Relaxed structures: In0.375Ga0.625As/InAs0.125P0.875 on In0.375Ga0.625As(001)

Each layer is strained to the substrate's lattice, and an alloy is one quasirandom cell.

Bulk InAs0.125P0.875, strained in its (001) plane (InAs0.125P0.875), relaxed in r2SCAN+rVV10:
{"group": "C2", "cell": {"a": 11.628, "b": 11.628, "c": 12.032, "beta": 90.0}, "sites": [["As", "4c", 0.1259, 0.1247, 0.126], ["In", "2a", 0, 0.2551, 0], ["In", "2a", 0, 0.7497, 0], ["In", "2b", 0, 0.25, 0.5], ["In", "2b", 0, 0.7493, 0.5], ["In", "4c", 0.0003, 0.5005, 0.7492], ["In", "4c", 0.0025, 0.9975, 0.7467], ["In", "4c", 0.2472, 0.7521, 0.746], ["In", "4c", 0.2474, 0.4976, 0.0032], ["In", "4c", 0.2497, 0.5004, 0.5007], ["In", "4c", 0.2499, 0.7499, 0.2501], ["P", "4c", 0.1241, 0.6252, 0.126], ["P", "4c", 0.1241, 0.6248, 0.624], ["P", "4c", 0.1247, 0.3759, 0.376], ["P", "4c", 0.1248, 0.874, 0.8741], ["P", "4c", 0.1252, 0.8741, 0.376], ["P", "4c", 0.1253, 0.376, 0.8738], ["P", "4c", 0.1259, 0.1252, 0.624]]}

A superlattice of the two layers (28 As, 15 Ga, 33 In and 20 P atoms), relaxed in r2SCAN:
96
Lattice="8.2222 0 0 0 8.2222 0 0 0 35.4979" pbc="T T T"
Ga 4.121 4.192 0.712
Ga 8.21 4.158 0.667
Ga 4.112 8.121 0.713
In -0.001 8.188 0.709
As 2.047 4.211 2.055
As 6.174 4.211 2.076
As 2.162 8.113 2.179
As 6.06 8.112 2.182
In 2.099 2.091 3.585
In 6.122 2.086 3.593
Ga 2.081 6.12 3.597
Ga 6.141 6.125 3.607
As 0.002 6.16 4.942
As 4.109 6.057 5.045
As 0.002 2.045 5.095
As 4.108 2.16 5.221
In 0.001 4.142 6.606
Ga 4.111 4.15 6.611
In 0.001 8.176 6.613
In 4.11 8.179 6.608
As 2.161 4.129 8.093
As 6.062 4.129 8.093
As 2.059 8.217 8.21
As 6.164 8.217 8.21
Ga 2.093 2.097 9.52
Ga 6.13 2.097 9.521
Ga 2.092 6.138 9.512
Ga 6.131 6.137 9.514
As 0.002 6.065 10.805
As 0.002 2.174 10.851
As 4.11 6.168 10.925
As 4.11 2.06 10.971
Ga 4.107 4.144 12.326
Ga 0.005 4.152 12.309
In 0 8.204 12.292
Ga 4.112 8.193 12.336
As 2.054 4.196 13.705
As 6.17 4.196 13.683
As 2.143 8.142 13.783
As 6.081 8.141 13.782
In 2.075 2.078 15.247
In 6.15 2.09 15.23
Ga 2.079 6.149 15.204
Ga 6.147 6.136 15.188
As 4.121 6.126 16.61
As 8.216 6.153 16.553
As 4.121 2.087 16.827
As 8.216 2.068 16.786
In 8.18 8.152 18.243
In -0.001 4.181 18.288
In 4.158 8.161 18.264
In 4.112 4.168 18.357
P 2.034 4.156 19.812
P 6.189 4.152 19.813
As 2.048 8.178 19.79
P 6.179 8.178 19.798
In 6.212 2.051 21.247
In 2.008 2.09 21.283
In 2.051 6.133 21.392
In 6.174 6.168 21.353
As 4.12 2.059 22.804
P 8.212 2.059 22.816
P 4.122 6.16 22.852
P 8.213 6.162 22.862
In -0.001 0.01 24.327
In 8.216 4.1 24.335
In 4.116 4.137 24.37
In 4.111 8.192 24.361
P 2.046 4.112 25.841
P 6.175 4.112 25.841
P 2.045 8.219 25.836
P 6.176 8.219 25.836
In 2.052 2.051 27.328
In 6.169 2.057 27.32
In 2.046 6.169 27.336
In 6.174 6.163 27.328
P 4.116 2.052 28.807
P 8.216 2.061 28.821
P 4.115 6.169 28.817
P 8.216 6.16 28.829
In 4.15 0.006 30.307
In 8.183 0 30.3
In 4.112 4.103 30.298
In 8.22 4.109 30.326
As 2.05 0.008 31.848
P 6.172 0.006 31.844
P 2.068 4.103 31.8
P 6.153 4.103 31.801
In 6.185 2.075 33.327
In 2.072 6.106 33.343
In 6.15 6.146 33.302
In 2.035 2.117 33.371
P 8.211 6.071 34.779
P 4.122 6.154 34.848
As 4.122 2.051 34.944
P 8.209 2.16 34.869
